Relaxed structures from a DFT study of an N vacancy near the interface of Si3N4 on the polar faces of GaN

They can include metastable forms and reference structures, such as a clean host or a free molecule. Learned potentials proposed many of the starting structures, and made any amorphous part.

A reaction's end (Ga75H22N145Si50, charge +2), relaxed in r2SCAN:
292
Lattice="11.4786 0 0 -0.4415 11.4701 0 -0.2932 -0.2245 23.9293" pbc="T T T"
H 7.281 10.378 0.064
N 10.189 1.22 0.446
N 0.061 6.631 0.528
N 9.201 4.412 0.693
N 6.121 4.962 0.743
N 7.034 1.967 0.793
N 3.863 2.693 0.84
N 0.779 3.565 0.848
N 3.075 5.775 0.847
N 10.578 9.637 0.802
N 1.74 0.429 0.873
N 8.319 7.357 0.923
N 5.281 8.089 0.929
N 2.198 8.857 0.914
N 4.418 11.166 0.981
N 7.46 10.416 1.053
Ga 8.769 2.51 1.282
Ga 0.439 1.671 1.38
Ga 5.721 3.157 1.433
Ga 10.972 4.881 1.434
Ga 4.759 6.265 1.434
Ga 1.806 7.023 1.398
Ga 10.156 7.84 1.356
Ga 0.872 10.188 1.442
Ga 9.277 10.969 1.357
Ga 2.608 4.09 1.474
Ga 7.846 5.562 1.456
Ga 6.621 0.311 1.574
Ga 3.396 0.915 1.561
Ga 7.024 8.621 1.582
Ga 3.948 9.354 1.573
N 0.376 1.743 3.349
N 8.819 2.51 3.283
N 10.986 4.838 3.345
N 10.126 7.849 3.312
N 9.249 10.941 3.323
N 5.675 3.258 3.38
N 2.592 4.005 3.41
N 7.885 5.551 3.373
N 4.83 6.319 3.393
N 1.712 7.088 3.37
N 0.836 10.13 3.399
N 6.58 0.214 3.488
N 3.491 0.959 3.477
N 7.024 8.62 3.48
N 3.934 9.371 3.472
Ga 1.693 0.455 4.036
Ga 10.114 1.243 4.016
Ga 7.042 2.017 4.017
Ga 0.822 3.513 4.01
Ga 9.228 4.277 3.992
Ga 6.117 5.034 4.033
Ga 3.041 5.808 4.006
Ga -0.036 6.605 4.031
Ga 8.37 7.335 4.025
Ga 10.553 9.645 4.002
Ga 3.921 2.75 4.066
Ga 5.254 8.082 4.086
Ga 2.139 8.862 4.055
Ga 7.493 10.424 4.053
Ga 4.374 11.167 4.106
N 9.226 4.28 5.938
N 1.697 0.463 5.994
N 10.105 1.23 5.973
N 7.022 2.001 5.968
N 3.916 2.754 6.004
N 0.821 3.515 5.961
N 6.126 5.037 5.969
N 3.033 5.809 5.961
N -0.056 6.587 5.971
N 8.357 7.346 5.961
N 5.242 8.098 6.011
N 2.141 8.88 5.995
N 10.542 9.65 5.954
N 7.473 10.416 5.991
N 4.358 11.168 6.037
Ga 6.577 0.215 6.622
Ga 3.457 0.974 6.645
Ga 0.389 1.74 6.643
Ga 8.78 2.502 6.607
Ga 5.685 3.255 6.617
Ga 2.584 4.03 6.616
Ga 10.99 4.794 6.597
Ga 7.896 5.559 6.57
Ga 4.795 6.303 6.611
Ga 1.72 7.089 6.605
Ga 10.112 7.881 6.612
Ga 7.02 8.624 6.593
Ga 3.908 9.374 6.629
Ga 0.819 10.155 6.643
Ga 9.234 10.916 6.631
N 10.994 4.795 8.547
N 7.885 5.574 8.504
N 1.717 7.093 8.542
N 7.005 8.631 8.531
N 6.555 0.2 8.579
N 3.451 0.976 8.599
N 0.394 1.733 8.613
N 8.764 2.502 8.556
N 5.672 3.243 8.563
N 2.578 4.023 8.57
N 4.792 6.295 8.554
N 10.112 7.911 8.559
N 3.898 9.364 8.565
N 0.822 10.158 8.613
N 9.223 10.915 8.586
Ga 9.206 4.309 9.129
Ga -0.055 6.606 9.139
Ga 8.339 7.36 9.129
Ga 5.242 8.09 9.139
Ga 10.091 1.232 9.205
Ga 6.997 1.982 9.201
Ga 3.901 2.761 9.221
Ga 0.832 3.521 9.244
Ga 6.135 5.027 9.157
Ga 3.015 5.807 9.194
Ga 2.138 8.862 9.221
Ga 7.451 10.4 9.191
Ga 4.326 11.147 9.178
Ga 1.711 0.452 9.294
Ga 10.549 9.683 9.29
N 8.341 7.386 11.045
N 10.062 1.246 11.145
N 9.186 4.347 11.052
N 6.139 4.997 11.104
N 3 5.806 11.136
N -0.072 6.64 11.059
N 5.248 8.061 11.075
N 4.277 11.101 11.122
N 6.984 1.958 11.173
N 3.894 2.769 11.186
N 0.816 3.531 11.241
N 2.144 8.833 11.176
N 7.431 10.397 11.157
N 1.726 0.441 11.299
N 10.554 9.748 11.326
Ga 10.947 4.871 11.64
Ga 6.483 0.147 11.722
Ga 8.767 2.569 11.686
Ga 7.864 5.632 11.709
Ga 4.793 6.267 11.675
Ga 10.085 7.905 11.736
Ga 6.997 8.598 11.703
Ga 3.927 9.285 11.737
Ga 3.508 0.978 11.823
Ga 5.673 3.238 11.771
Ga 1.666 7.049 11.793
Ga 0.342 1.722 11.859
Ga 2.584 4.063 11.904
Ga 9.122 11.002 11.86
Ga 0.926 10.102 11.992
H 0.18 1.529 13.397
H 3.951 1.193 13.483
N 8.921 2.956 13.538
N 6.071 -0.077 13.551
N 10.766 5.192 13.574
N 8.053 5.786 13.633
N 4.991 6.13 13.57
N 9.98 7.82 13.64
N 6.972 8.314 13.606
N 1.382 7.107 13.72
N 4.045 8.682 13.734
N 5.553 3.169 13.848
N 2.911 4.286 13.783
N 8.972 -0.005 13.939
N 1.571 9.801 13.934
H -0.041 4.527 13.983
H 6.519 3.407 14.097
Si 9.119 4.575 14.066
Si 8.378 7.424 14.145
H 4.236 9.628 14.099
Si -0.236 6.819 14.241
Si 5.483 7.625 14.175
Si 4.518 4.682 14.297
H 0.411 2.663 14.408
Si 2.376 8.306 14.437
Si 5.479 1.297 14.474
H 9.281 10.972 14.472
Si 6.913 11.176 14.643
Si 8.776 1.711 14.675
N 0.526 3.373 15.141
N 7.184 1.384 15.243
Si 2.15 3.887 15.246
Si 0.856 10.579 15.199
N 1.479 0.786 15.48
N 10.626 10.63 15.616
N 9.169 4.316 15.736
N 3.36 2.713 15.809
N 4.603 0.448 15.906
N 10.032 1.817 15.897
N 5.685 7.658 15.895
N 8.434 7.852 15.866
N 4.646 4.878 16.024
N -0.403 6.738 15.994
N 6.573 10.23 16.027
Si 10.574 3.434 16.139
N 2.793 7.944 16.128
Si -0.159 0.783 16.224
Si 2.982 1.153 16.234
H 9.026 5.109 16.346
N 1.931 5.173 16.447
Si 7.012 8.604 16.447
H 6.577 2.167 16.753
Si 4.589 3.369 16.829
N 1.231 9.967 16.826
Si 9.791 7.54 16.857
Si 4.364 7.867 16.89
Si 5.142 10.841 16.919
Si 0.459 5.685 17.135
Si 3.432 5.338 17.214
Si -0.417 10.162 17.227
N 5.934 2.58 17.463
Si 2.452 9.064 17.467
N 4.172 9.524 17.5
N 11.037 4.149 17.596
H 6.806 6.025 17.816
N 2.548 1.247 17.892
N 10.242 8.887 17.872
N -0.185 0.274 17.961
H 1.718 0.713 18.131
N 9.403 6.405 18.07
N 4.084 6.632 18.113
N 3.616 3.894 18.185
N 6.989 8.784 18.182
H 8.965 2.091 18.283
N 6.496 0.116 18.373
N 0.57 6.658 18.564
Si 7.942 5.959 18.75
Si 5.999 1.69 18.916
Si 2.815 2.586 18.89
Si 7.211 10.383 18.936
Si 10.057 3.84 19.038
N 9.618 2.158 19.066
N 2.025 8.709 19.155
N 8.389 4.43 19.342
Si 10.319 0.644 19.394
Si 10.561 6.435 19.372
Si 10.043 9.252 19.543
N 8.869 10.651 19.468
Si 6.501 8.042 19.705
N 4.248 1.89 19.817
Si 4.266 6.146 19.819
Si 1.573 7.199 19.876
N 1.574 2.986 20.032
N 10.977 4.879 20.067
Si 1.725 10.131 20.106
N 5.428 4.799 20.168
N 2.56 5.802 20.233
N 7.514 6.805 20.226
N 6.567 2.5 20.319
N 9.912 7.744 20.298
N -0.004 9.92 20.311
N 4.911 7.738 20.363
N 6.526 9.697 20.374
N 2.098 0.346 20.509
Si 7.164 4.11 20.466
N 3.545 10.343 20.457
Si 1.199 4.608 20.61
Si 4.996 3.212 20.732
Si 3.756 0.512 20.832
Si 4.852 9.385 20.949
H -0.324 10.657 20.948
N 10.951 0.936 21.1
Si 1.102 1.59 21.072
Si 8.722 7.327 21.46
N 0.739 7.353 21.519
H 0.2 8.215 21.469
Si 7.256 10.042 21.966
N 8.329 0.229 22.199
N 7.361 4.323 22.194
N 4.508 3.483 22.343
N 0.81 4.795 22.312
N 9.579 5.997 22.339
N 8.201 8.698 22.289
N 4.106 0.828 22.458
Si 9.794 1.235 22.529
N 10.123 3.014 22.528
H 5.356 6.026 22.52
N 5.46 10.001 22.487
H 7.561 0.759 22.635
N 1.658 2.231 22.572
Si -0.122 6.216 22.647
Si 8.983 4.383 22.86
Si 5.748 4.668 22.934
H 3.012 9.831 22.907
Si 3.41 2.308 23.071
Si 0.388 3.334 23.066
Si 4.098 10.796 23.212
H 10.244 9.419 23.711
H 7.965 7.288 23.844
H 5.016 7.929 23.841
H 1.956 8.646 23.826

A reaction's end (Ga75H22N145Si50, charge +2), relaxed in r2SCAN:
292
Lattice="11.4786 0 0 -0.4415 11.4701 0 -0.2932 -0.2245 23.9293" pbc="T T T"
H 7.222 10.341 0.084
N 10.175 1.209 0.4
N 0.05 6.639 0.537
N 6.789 1.698 0.586
N 9.161 4.365 0.655
N 1.73 0.448 0.789
N 0.76 3.584 0.844
N 6.147 4.937 0.764
N 3.071 5.797 0.834
N 2.223 8.897 0.795
N 10.587 9.627 0.776
N 3.808 2.762 0.855
N 8.334 7.326 0.925
N 5.303 8.095 0.872
N 4.474 11.234 0.927
Ga 8.712 2.428 1.132
N 7.474 10.38 1.063
Ga 0.431 1.682 1.349
Ga 9.29 10.941 1.334
Ga 5.653 3.139 1.398
Ga 10.937 4.875 1.422
Ga 4.758 6.276 1.416
Ga 1.814 7.065 1.353
Ga 10.161 7.838 1.359
Ga 3.978 9.415 1.416
Ga 0.885 10.198 1.378
Ga 3.395 0.925 1.486
Ga 2.57 4.136 1.497
Ga 7.854 5.538 1.466
Ga 7.04 8.58 1.574
Ga 6.638 0.16 1.782
N 8.747 2.468 3.159
N 0.356 1.74 3.315
N 5.678 3.226 3.336
N 10.963 4.825 3.33
N 1.705 7.097 3.332
N 10.119 7.843 3.309
N 0.838 10.133 3.342
N 9.246 10.922 3.303
N 3.475 0.955 3.425
N 2.576 4.013 3.417
N 7.88 5.536 3.373
N 4.825 6.314 3.372
N 3.937 9.38 3.364
N 7.025 8.6 3.471
N 6.587 0.188 3.612
Ga 1.681 0.453 4.008
Ga 10.089 1.23 3.969
Ga 7.027 2.019 4.048
Ga 3.903 2.738 4.042
Ga 0.806 3.507 4.001
Ga 9.207 4.242 3.953
Ga 6.106 5.023 4.013
Ga 3.031 5.819 3.996
Ga -0.038 6.599 4.015
Ga 8.37 7.316 4.029
Ga 2.15 8.868 4.004
Ga 10.566 9.636 3.985
Ga 5.237 8.089 4.052
Ga 7.523 10.375 4.096
Ga 4.324 11.146 4.103
N 10.091 1.223 5.932
N 0.813 3.504 5.946
N 9.218 4.252 5.902
N 6.115 5.022 5.946
N 3.027 5.805 5.945
N 10.544 9.641 5.935
N 1.689 0.457 5.965
N 7.015 1.997 5.976
N 3.911 2.744 5.979
N -0.058 6.576 5.952
N 8.353 7.329 5.958
N 5.233 8.093 5.982
N 2.142 8.874 5.953
N 7.478 10.393 6.012
N 4.341 11.155 6.026
Ga 6.567 0.198 6.619
Ga 3.446 0.968 6.64
Ga 0.379 1.729 6.627
Ga 8.779 2.488 6.612
Ga 5.671 3.249 6.622
Ga 2.578 4.024 6.605
Ga 10.981 4.782 6.583
Ga 7.89 5.535 6.558
Ga 4.789 6.297 6.6
Ga 1.717 7.086 6.593
Ga 10.112 7.871 6.605
Ga 7.01 8.6 6.599
Ga 3.899 9.36 6.626
Ga 0.823 10.145 6.628
Ga 9.241 10.908 6.63
N 8.764 2.489 8.55
N 10.99 4.784 8.531
N 7.882 5.554 8.49
N 4.79 6.282 8.541
N 1.718 7.084 8.53
N 10.112 7.9 8.548
N 6.998 8.614 8.53
N 6.55 0.188 8.57
N 3.446 0.967 8.586
N 0.389 1.723 8.595
N 5.666 3.233 8.559
N 2.577 4.014 8.557
N 3.895 9.35 8.556
N 0.823 10.146 8.594
N 9.225 10.907 8.579
Ga 9.207 4.296 9.132
Ga -0.053 6.594 9.135
Ga 8.339 7.343 9.122
Ga 5.235 8.073 9.146
Ga 10.092 1.222 9.211
Ga 6.994 1.972 9.2
Ga 3.894 2.75 9.23
Ga 0.831 3.511 9.242
Ga 6.131 5.015 9.162
Ga 3.014 5.795 9.199
Ga 2.136 8.852 9.224
Ga 7.449 10.389 9.19
Ga 4.319 11.136 9.18
Ga 1.709 0.441 9.291
Ga 10.552 9.673 9.289
N 8.344 7.371 11.034
N 10.065 1.238 11.146
N 9.193 4.334 11.051
N 6.139 4.982 11.108
N 3.002 5.793 11.144
N -0.065 6.627 11.053
N 5.244 8.039 11.077
N 4.274 11.089 11.115
N 6.988 1.951 11.165
N 3.893 2.756 11.185
N 0.823 3.522 11.238
N 2.144 8.824 11.175
N 7.43 10.387 11.154
N 1.723 0.429 11.28
N 10.555 9.738 11.317
Ga 10.954 4.861 11.648
Ga 6.476 0.142 11.716
Ga 8.769 2.558 11.696
Ga 7.868 5.619 11.711
Ga 4.793 6.246 11.702
Ga 10.089 7.893 11.729
Ga 6.996 8.581 11.698
Ga 3.93 9.275 11.744
Ga 5.67 3.218 11.781
Ga 1.669 7.042 11.805
Ga 3.5 0.963 11.858
Ga 0.349 1.711 11.861
Ga 2.594 4.048 11.929
Ga 9.123 10.993 11.867
Ga 0.928 10.097 11.998
H 0.208 1.526 13.401
N 6.078 -0.052 13.545
H 3.858 1.147 13.466
N 8.923 2.945 13.547
N 10.779 5.186 13.581
N 8.066 5.772 13.627
N 4.996 6.095 13.601
N 9.987 7.812 13.63
N 6.974 8.281 13.59
N 1.391 7.116 13.73
N 4.056 8.67 13.733
N 2.934 4.251 13.815
N 8.997 -0.011 13.929
N 5.562 3.133 13.866
N 1.576 9.814 13.938
H -0.028 4.525 13.997
H 6.532 3.37 14.105
Si 9.129 4.565 14.073
Si 8.387 7.412 14.138
H 4.26 9.613 14.104
Si -0.229 6.821 14.25
Si 5.49 7.601 14.185
Si 4.543 4.641 14.349
H 0.421 2.668 14.443
Si 5.534 1.298 14.531
Si 2.384 8.322 14.451
H 9.3 10.965 14.473
Si 6.937 11.159 14.616
Si 8.791 1.705 14.699
N 0.53 3.384 15.17
Si 0.89 10.602 15.216
N 7.208 1.359 15.265
Si 2.159 3.881 15.28
N 1.516 0.805 15.525
N 10.659 10.649 15.634
N 9.17 4.319 15.743
N 4.628 0.435 15.916
N 10.053 1.825 15.905
N 3.345 2.711 15.886
N 5.695 7.63 15.903
N 8.45 7.841 15.852
N 6.586 10.165 15.943
N -0.405 6.751 16.003
N 4.693 4.823 16.087
N 2.813 8.001 16.14
Si -0.128 0.805 16.235
Si 10.575 3.446 16.164
Si 3.009 1.146 16.32
H 9.006 5.112 16.348
N 1.943 5.22 16.43
Si 7.029 8.575 16.445
N 1.273 10.006 16.847
Si 9.79 7.555 16.868
Si 4.382 7.903 16.893
Si 5.244 10.839 16.898
H 6.387 2.012 17.015
Si 4.538 3.336 16.965
Si 0.471 5.715 17.137
Si 3.445 5.378 17.216
Si -0.373 10.187 17.246
Si 2.5 9.126 17.507
N 4.232 9.556 17.515
N 11.034 4.187 17.612
N 5.702 2.357 17.702
H 6.766 6.067 17.87
N 10.283 8.902 17.874
N -0.14 0.315 17.97
N 2.579 1.272 18.01
N 9.366 6.438 18.093
N 4.079 6.684 18.114
N 6.817 0.107 18.188
H 1.76 0.703 18.221
N 3.521 3.977 18.219
N 7.056 8.762 18.176
H 8.789 2.111 18.512
N 0.563 6.699 18.575
Si 7.898 6.008 18.804
Si 2.669 2.717 18.929
Si 7.353 10.355 18.872
Si 10.025 3.88 19.041
Si 5.931 1.306 19.116
N 9.606 2.19 19.119
N 2.122 8.737 19.198
N 8.322 4.43 19.331
Si 10.357 0.68 19.381
Si 10.533 6.5 19.37
Si 10.101 9.29 19.55
N 8.968 10.665 19.461
Si 6.474 8.135 19.75
Si 4.264 6.3 19.836
N 1.272 3.034 19.928
Si 1.589 7.217 19.872
N 4.95 -0.038 19.995
N 10.889 4.962 20.083
N 3.746 2.316 20.193
N 5.423 4.923 20.177
N 2.55 5.833 20.253
N 7.492 6.885 20.276
N 9.904 7.8 20.309
N 4.875 7.954 20.348
N 0.035 9.948 20.333
N 6.358 2.478 20.379
Si 7.094 4.05 20.432
N 6.623 9.78 20.353
Si 1.79 9.867 20.484
Si 1.096 4.668 20.597
Si 4.856 3.411 20.758
Si 4.85 9.875 20.843
N 2.19 0.277 20.923
Si 3.861 0.803 20.917
H -0.308 10.705 20.935
N 11.017 0.96 21.104
Si 1.094 1.713 21.065
H 0.129 8.22 21.449
N 0.704 7.386 21.521
Si 8.702 7.419 21.471
H 7.667 0.998 21.754
H 2.08 0.024 21.925
Si 7.341 10.178 21.913
N 8.425 0.368 22.034
N 7.364 4.29 22.166
N 0.774 4.861 22.311
N 8.245 8.816 22.324
N 4.499 3.713 22.417
N 9.543 6.058 22.363
N 5.628 10.45 22.45
Si 9.847 1.292 22.469
N 1.679 2.365 22.544
N 10.145 3.058 22.506
N 4.184 1.052 22.562
H 5.559 6.166 22.599
Si -0.159 6.267 22.648
Si 8.972 4.417 22.815
Si 5.804 4.753 22.947
Si 3.401 2.52 23.073
Si 0.378 3.406 23.064
Si 5.377 0.226 23.434
H 1.948 8.667 23.701
H 10.209 9.387 23.686
H 7.986 7.237 23.844
H 5.068 7.891 23.782

A reaction's end (Ga75H22N145Si50, charge +2), relaxed in HSE06:
292
Lattice="11.4786 0 0 -0.4415 11.4701 0 -0.2932 -0.2245 23.9293" pbc="T T T"
H 7.285 10.372 0.066
N 10.191 1.22 0.447
N 0.059 6.631 0.521
N 9.203 4.412 0.689
N 6.123 4.962 0.74
N 7.038 1.966 0.81
N 3.864 2.693 0.837
N 0.781 3.565 0.844
N 10.579 9.638 0.811
N 1.742 0.43 0.891
N 3.075 5.776 0.865
N 8.323 7.36 0.926
N 5.284 8.091 0.936
N 2.2 8.861 0.918
N 4.422 11.164 0.976
N 7.462 10.413 1.053
Ga 8.772 2.511 1.284
Ga 0.442 1.673 1.381
Ga 5.722 3.159 1.433
Ga 10.974 4.881 1.428
Ga 4.762 6.265 1.436
Ga 1.805 7.025 1.397
Ga 10.158 7.841 1.361
Ga 9.278 10.968 1.361
Ga 2.608 4.088 1.475
Ga 7.849 5.563 1.453
Ga 0.874 10.188 1.45
Ga 6.623 0.307 1.577
Ga 3.402 0.916 1.561
Ga 7.027 8.621 1.588
Ga 3.95 9.354 1.575
N 8.822 2.51 3.285
N 10.987 4.838 3.341
N 10.127 7.848 3.317
N 9.25 10.941 3.326
N 0.376 1.744 3.35
N 5.676 3.259 3.381
N 2.593 4.003 3.411
N 7.887 5.551 3.371
N 4.833 6.319 3.396
N 1.711 7.089 3.371
N 0.837 10.13 3.406
N 6.582 0.212 3.49
N 3.495 0.959 3.477
N 7.027 8.619 3.485
N 3.936 9.372 3.475
Ga 1.695 0.457 4.035
Ga 10.115 1.243 4.018
Ga 7.043 2.017 4.015
Ga 0.822 3.514 4.01
Ga 9.23 4.278 3.991
Ga 6.12 5.034 4.034
Ga 3.042 5.807 4.003
Ga -0.035 6.604 4.032
Ga 8.372 7.334 4.027
Ga 10.553 9.645 4.006
Ga 3.923 2.749 4.066
Ga 5.256 8.082 4.088
Ga 2.141 8.861 4.057
Ga 7.494 10.424 4.057
Ga 4.376 11.167 4.108
N 9.227 4.28 5.938
N 1.699 0.463 5.994
N 10.106 1.229 5.975
N 7.023 2 5.968
N 3.917 2.753 6.005
N 0.822 3.515 5.961
N 6.128 5.036 5.97
N 3.034 5.808 5.96
N -0.055 6.586 5.972
N 8.358 7.345 5.964
N 5.244 8.097 6.014
N 2.143 8.878 5.997
N 10.543 9.649 5.957
N 7.474 10.415 5.995
N 4.36 11.167 6.039
Ga 6.579 0.214 6.623
Ga 3.459 0.973 6.645
Ga 0.391 1.739 6.643
Ga 8.781 2.502 6.607
Ga 5.687 3.254 6.617
Ga 2.586 4.03 6.614
Ga 10.991 4.793 6.598
Ga 7.897 5.557 6.572
Ga 4.796 6.302 6.611
Ga 1.721 7.087 6.605
Ga 10.114 7.879 6.614
Ga 7.022 8.623 6.595
Ga 3.909 9.373 6.63
Ga 0.821 10.154 6.643
Ga 9.235 10.915 6.633
N 10.994 4.794 8.548
N 7.886 5.572 8.507
N 1.718 7.091 8.543
N 7.005 8.63 8.534
N 6.557 0.199 8.581
N 3.453 0.973 8.6
N 0.395 1.732 8.613
N 8.765 2.501 8.556
N 5.673 3.242 8.563
N 2.58 4.022 8.569
N 4.793 6.293 8.555
N 10.112 7.909 8.561
N 3.899 9.362 8.567
N 0.822 10.156 8.612
N 9.223 10.914 8.588
Ga 9.207 4.307 9.131
Ga -0.054 6.604 9.14
Ga 8.34 7.358 9.13
Ga 5.243 8.087 9.141
Ga 10.092 1.232 9.204
Ga 6.998 1.982 9.201
Ga 3.902 2.76 9.22
Ga 0.833 3.521 9.242
Ga 6.135 5.025 9.157
Ga 3.016 5.805 9.194
Ga 2.139 8.86 9.22
Ga 7.451 10.399 9.193
Ga 4.328 11.145 9.179
Ga 1.713 0.45 9.291
Ga 10.55 9.68 9.29
N 8.34 7.384 11.047
N 10.062 1.245 11.145
N 9.188 4.344 11.054
N 6.139 4.993 11.105
N 3.001 5.806 11.138
N -0.072 6.637 11.06
N 5.248 8.057 11.077
N 4.281 11.096 11.125
N 6.985 1.957 11.172
N 3.894 2.767 11.186
N 0.818 3.532 11.236
N 2.143 8.831 11.176
N 7.431 10.395 11.162
N 1.729 0.438 11.295
N 10.553 9.745 11.327
Ga 10.948 4.869 11.64
Ga 6.484 0.147 11.725
Ga 8.767 2.566 11.687
Ga 7.865 5.629 11.709
Ga 4.794 6.263 11.677
Ga 10.084 7.901 11.737
Ga 6.996 8.594 11.707
Ga 3.926 9.28 11.735
Ga 3.51 0.974 11.821
Ga 5.672 3.234 11.771
Ga 1.665 7.049 11.794
Ga 0.345 1.721 11.85
Ga 2.586 4.062 11.902
Ga 9.124 11.001 11.854
Ga 0.926 10.101 11.989
H 0.188 1.527 13.395
H 3.943 1.19 13.486
N 8.921 2.954 13.539
N 6.073 -0.061 13.557
N 10.77 5.188 13.575
N 8.057 5.779 13.631
N 4.994 6.119 13.572
N 9.975 7.812 13.641
N 6.968 8.303 13.609
N 1.375 7.113 13.719
N 4.042 8.674 13.732
N 2.908 4.287 13.785
N 8.969 0.003 13.948
N 5.548 3.161 13.856
N 1.568 9.802 13.936
H -0.042 4.524 13.989
H 6.512 3.401 14.103
Si 9.125 4.573 14.063
Si 8.374 7.415 14.147
H 4.237 9.616 14.1
Si -0.241 6.816 14.24
Si 5.479 7.616 14.175
Si 4.512 4.675 14.301
H 0.421 2.659 14.419
Si 2.372 8.309 14.437
Si 5.483 1.308 14.483
H 9.277 10.982 14.481
Si 6.911 11.189 14.649
Si 8.779 1.715 14.681
N 0.532 3.372 15.146
Si 0.86 10.58 15.202
N 7.186 1.39 15.252
Si 2.153 3.894 15.252
N 1.482 0.787 15.487
N 10.633 10.635 15.617
N 9.175 4.314 15.731
N 3.36 2.719 15.809
N 4.605 0.46 15.908
N 10.04 1.82 15.898
N 5.682 7.658 15.894
N 8.429 7.849 15.867
N 4.635 4.88 16.028
N -0.41 6.736 15.992
N 6.57 10.233 16.028
Si 10.578 3.436 16.136
N 2.792 7.946 16.127
Si -0.153 0.785 16.225
Si 2.985 1.159 16.236
H 9.034 5.104 16.341
Si 7.007 8.606 16.44
N 1.924 5.175 16.453
H 6.567 2.167 16.752
Si 4.582 3.372 16.833
N 1.231 9.969 16.827
Si 9.789 7.539 16.856
Si 4.362 7.871 16.888
Si 5.142 10.846 16.918
Si 0.448 5.686 17.135
Si 3.425 5.342 17.217
Si -0.416 10.164 17.227
N 5.925 2.578 17.461
Si 2.451 9.064 17.464
N 4.168 9.528 17.492
N 11.031 4.157 17.594
H 6.804 6.036 17.82
N 2.545 1.257 17.891
N 10.24 8.888 17.866
N -0.184 0.273 17.96
H 1.711 0.726 18.124
N 9.406 6.405 18.07
N 4.079 6.636 18.113
N 3.616 3.899 18.19
N 6.983 8.788 18.178
H 8.99 2.093 18.267
N 6.488 0.118 18.372
N 0.565 6.661 18.56
Si 7.945 5.963 18.751
Si 5.989 1.693 18.915
Si 2.817 2.588 18.894
Si 7.206 10.385 18.928
Si 10.057 3.848 19.035
N 9.63 2.163 19.059
N 2.024 8.711 19.151
N 8.389 4.435 19.344
Si 10.322 0.646 19.393
Si 10.561 6.441 19.373
Si 10.039 9.257 19.535
N 8.866 10.655 19.46
Si 6.5 8.043 19.7
N 4.25 1.887 19.817
Si 4.263 6.148 19.815
Si 1.569 7.199 19.867
N 1.576 2.991 20.035
N 10.978 4.883 20.064
Si 1.721 10.132 20.099
N 5.423 4.803 20.175
N 2.558 5.806 20.229
N 7.512 6.805 20.223
N 6.562 2.511 20.309
N 9.905 7.752 20.294
N -0.007 9.924 20.302
N 4.913 7.74 20.358
N 6.522 9.698 20.367
N 2.094 0.349 20.496
Si 7.157 4.122 20.463
N 3.53 10.338 20.471
Si 1.197 4.614 20.607
Si 4.996 3.212 20.732
Si 3.747 0.511 20.834
Si 4.851 9.386 20.946
H -0.324 10.666 20.932
N 10.952 0.937 21.1
Si 1.102 1.595 21.067
H 0.179 8.199 21.44
N 0.724 7.344 21.5
Si 8.717 7.328 21.454
Si 7.257 10.041 21.957
N 8.338 0.222 22.203
N 7.361 4.323 22.19
N 4.511 3.476 22.342
N 0.807 4.794 22.309
N 9.575 5.996 22.332
N 8.189 8.692 22.285
N 4.099 0.824 22.457
Si 9.799 1.233 22.533
N 10.124 3.011 22.53
H 5.349 6.018 22.516
N 5.464 10.006 22.478
H 7.569 0.752 22.633
N 1.659 2.232 22.569
Si -0.131 6.211 22.637
Si 8.984 4.382 22.856
Si 5.748 4.662 22.93
H 3.023 9.819 22.907
Si 3.409 2.305 23.069
Si 0.386 3.333 23.063
Si 4.1 10.794 23.207
H 10.248 9.419 23.722
H 7.973 7.297 23.849
H 5.022 7.932 23.85
H 1.96 8.656 23.832
